Relaxed structures: HfSi2 on BeTe(001)

The contact is strained to fit the semiconductor's face, in one or more orientations, and the learned potential PET-MAD chose the terminations. DFT then relaxed each cell, with the semiconductor's middle held.

A periodic cell with two interfaces (Be31Hf20Si30Te37), relaxed in r2SCAN:
118
Lattice="8.0047 0 0 0 8.0047 0 2.7345 -1.2358 38.3756" pbc="T T T"
Te 0 2.001 0
Te 4.002 2.001 0
Te 0 6.003 0
Te 4.002 6.003 0
Be 2.001 2.001 1.415
Be 6.003 2.001 1.415
Be 2.001 6.004 1.415
Be 6.003 6.004 1.415
Te 2.001 0 2.83
Te 6.003 0 2.83
Te 2.001 4.002 2.83
Te 6.003 4.002 2.83
Be 4.002 0 4.245
Be 8.005 0 4.245
Be 4.002 4.002 4.245
Be 8.005 4.002 4.245
Te 4.013 1.993 5.652
Te 8.001 2.001 5.657
Te 4.018 6.014 5.675
Te 7.995 6.002 5.663
Be 2.011 2.142 7.041
Be 6.002 2.003 7.082
Be 5.998 5.848 7.118
Be 2.012 6.002 7.052
Te 6.233 -0.091 8.526
Te 2.116 0.121 8.51
Te 1.71 4.088 8.467
Te 5.917 3.886 8.6
Be 3.741 3.86 9.533
Be 4.205 0.079 9.675
Be 8.236 0.106 10.077
Te 7.813 1.863 11.819
Te 3.083 3.485 11.921
Te 1.348 6.674 11.906
Te 4.557 0.286 12.006
Te 6.214 5.121 11.993
Hf 2.166 1.081 13.405
Hf 5.443 2.704 13.407
Hf 8.608 4.282 13.392
Hf 3.8 5.876 13.408
Hf 7.008 7.496 13.411
Si 8.605 0.285 15.476
Si 6.202 1.091 15.464
Si 3.8 1.886 15.457
Si 1.405 2.691 15.457
Si 7.011 3.489 15.472
Si 4.609 4.289 15.469
Si 2.201 5.085 15.463
Si 7.811 5.886 15.469
Si 5.404 6.694 15.469
Si 2.995 7.489 15.463
Hf 4.606 0.288 17.608
Hf 7.807 1.884 17.615
Hf 3.007 3.493 17.61
Hf 6.204 5.088 17.616
Hf 1.4 6.687 17.618
Si 7.001 -0.516 18.404
Si 2.207 1.086 18.4
Si 5.406 2.688 18.403
Si 8.604 4.287 18.409
Si 3.806 5.892 18.408
Si 8.607 0.285 19.951
Si 3.809 1.89 19.955
Si 7.002 3.486 19.96
Si 2.202 5.09 19.957
Si 5.404 6.691 19.968
Hf 6.203 1.079 20.748
Hf 3.002 -0.514 20.752
Hf 9.408 2.684 20.753
Hf 4.608 4.295 20.754
Hf 7.802 5.894 20.756
Si 7.011 -0.537 22.943
Si 4.623 0.288 22.926
Si 2.227 1.049 22.882
Si 7.776 1.852 22.888
Si 5.404 2.689 22.92
Si 3.041 3.514 22.887
Si 8.575 4.316 22.879
Si 6.186 5.094 22.944
Si 3.793 5.915 22.941
Si 9.404 6.69 22.935
Be 9.411 2.691 24.382
Hf 8.632 0.28 24.982
Hf 3.812 1.893 24.956
Hf 6.999 3.439 24.954
Hf 2.171 5.098 24.958
Hf 5.398 6.725 25.003
Te 4.477 4.311 26.44
Te 2.981 -0.275 26.623
Te 6.358 1.099 26.581
Te 7.851 5.664 26.551
Be 4.679 0.624 28.351
Be 4.68 4.629 28.762
Be 8.522 4.996 28.867
Te 8.7 2.799 29.681
Te 4.673 2.589 29.9
Te 4.803 6.714 29.883
Te 8.8 7.026 29.919
Be 2.59 2.785 31.265
Be 6.811 2.758 31.253
Be 2.709 6.771 31.344
Be 6.852 6.763 31.337
Te 2.728 0.786 32.717
Te 6.746 0.775 32.712
Te 6.737 4.747 32.703
Te 2.738 4.76 32.709
Be 4.736 0.765 34.131
Be 8.738 0.765 34.131
Be 4.736 4.768 34.131
Be 8.738 4.768 34.131
Te 4.736 2.767 35.546
Te 8.738 2.767 35.546
Te 4.736 6.769 35.546
Te 8.738 6.769 35.546
Be 2.734 2.767 36.961
Be 6.737 2.767 36.961
Be 2.734 6.769 36.961
Be 6.737 6.769 36.961
